Relaxed structures from a DFT study of the reaction SiH2I2* → SiH2I* + I* on Si-terminated PtSi(011) (axes b < a < c) precovered with 6.3 Cl per nm²

They can include metastable forms and reference structures, such as a clean host or a free molecule. Learned potentials proposed many of the starting structures, and made any amorphous part.

A slab (Cl10Pt48Si48), relaxed in rev-vdW-DF2 with the first 48 atoms held:
106
Lattice="13.2958 0 0 -5.9615 11.8844 0 0 0 27.5" pbc="T T F"
Si 6.135 1.099 6
Si 12.101 1.52 6
Si 1.321 4.07 6
Si 7.286 4.491 6
Si -3.494 7.041 6
Si 2.472 7.462 6
Si 4.988 10.012 6
Si -2.342 10.433 6
Pt 3.877 0.831 6.859
Pt 8.06 2.352 6.859
Pt -0.938 3.802 6.859
Pt 3.245 5.323 6.859
Pt 7.544 6.773 6.859
Pt -1.569 8.294 6.859
Pt 2.729 9.744 6.859
Pt 6.912 11.265 6.859
Pt 10.164 0.376 7.21
Pt 1.167 1.826 7.21
Pt 5.35 3.347 7.21
Pt 9.648 4.797 7.21
Pt 0.535 6.318 7.21
Pt 4.834 7.768 7.21
Pt -4.279 9.289 7.21
Pt 0.019 10.739 7.21
Si 7.906 0.108 8.069
Si 10.422 2.658 8.069
Si 3.091 3.079 8.069
Si 5.607 5.629 8.069
Si -1.723 6.051 8.069
Si 0.793 8.601 8.069
Si 6.758 9.022 8.069
Si -4.021 11.572 8.069
Si 4.608 0.151 9.099
Si 7.124 2.701 9.099
Si -0.206 3.122 9.099
Si 2.31 5.672 9.099
Si 8.275 6.093 9.099
Si -2.505 8.643 9.099
Si 3.461 9.065 9.099
Si 5.977 11.615 9.099
Pt 0.567 0.984 9.958
Pt 4.866 2.433 9.958
Pt 9.049 3.955 9.958
Pt 0.051 5.405 9.958
Pt 4.234 6.926 9.958
Pt 8.533 8.376 9.958
Pt -0.58 9.897 9.958
Pt 3.719 11.347 9.958
Pt 6.936 0.465 10.249
Pt 2.125 3.436 10.243
Pt 6.363 4.919 10.245
Pt 11.152 1.969 10.261
Pt -2.696 6.416 10.259
Pt 1.545 7.896 10.254
Pt 5.81 9.365 10.27
Pt -3.262 10.871 10.274
Si 2.864 1.292 11.089
Si -1.978 4.276 11.087
Si 4.117 4.619 11.065
Si 6.549 7.214 11.143
Si -0.7 7.591 11.072
Si 1.713 10.208 11.06
Si 7.795 10.553 11.076
Si 8.891 1.669 11.157
Si 4.394 10.539 12.248
Si -0.435 1.21 12.265
Si 5.54 1.619 12.284
Si 8.04 4.198 12.294
Si 0.708 4.619 12.273
Si 3.221 7.175 12.262
Si 9.201 7.583 12.306
Si -1.61 10.134 12.293
Pt 10.53 0.969 13.017
Pt 1.551 2.41 13.006
Pt 5.649 3.951 12.992
Pt 0.882 6.927 13.043
Pt 0.422 11.299 13
Pt -1.21 3.383 13.146
Pt 2.995 4.889 13.143
Pt 10.067 5.355 13.052
Pt 5.206 8.363 13.06
Pt -3.943 9.89 13.08
Pt 6.682 10.824 13.149
Pt 3.585 0.432 13.197
Pt -1.79 7.85 13.168
Pt 2.434 9.338 13.151
Pt 7.864 1.948 13.341
Pt 7.256 6.399 13.298
Si 1.297 0.183 14.102
Si 3.758 2.735 14.116
Si -0.983 5.698 14.1
Si 4.909 6.15 14.083
Si 0.163 9.079 14.094
Si 2.736 11.6 14.086
Si 9.867 3.112 14.188
Si 7.445 8.726 14.171
Cl 7.892 5.47 15.481
Cl 6.859 1.872 15.561
Cl 0.816 0.463 16.085
Cl -0.571 5.459 16.101
Cl 4.493 6.328 16.085
Cl -0.223 9.317 16.102
Cl 3.152 11.2 16.058
Cl 3.702 2.72 16.168
Cl 10.086 3.025 16.224
Cl 7.682 8.755 16.207
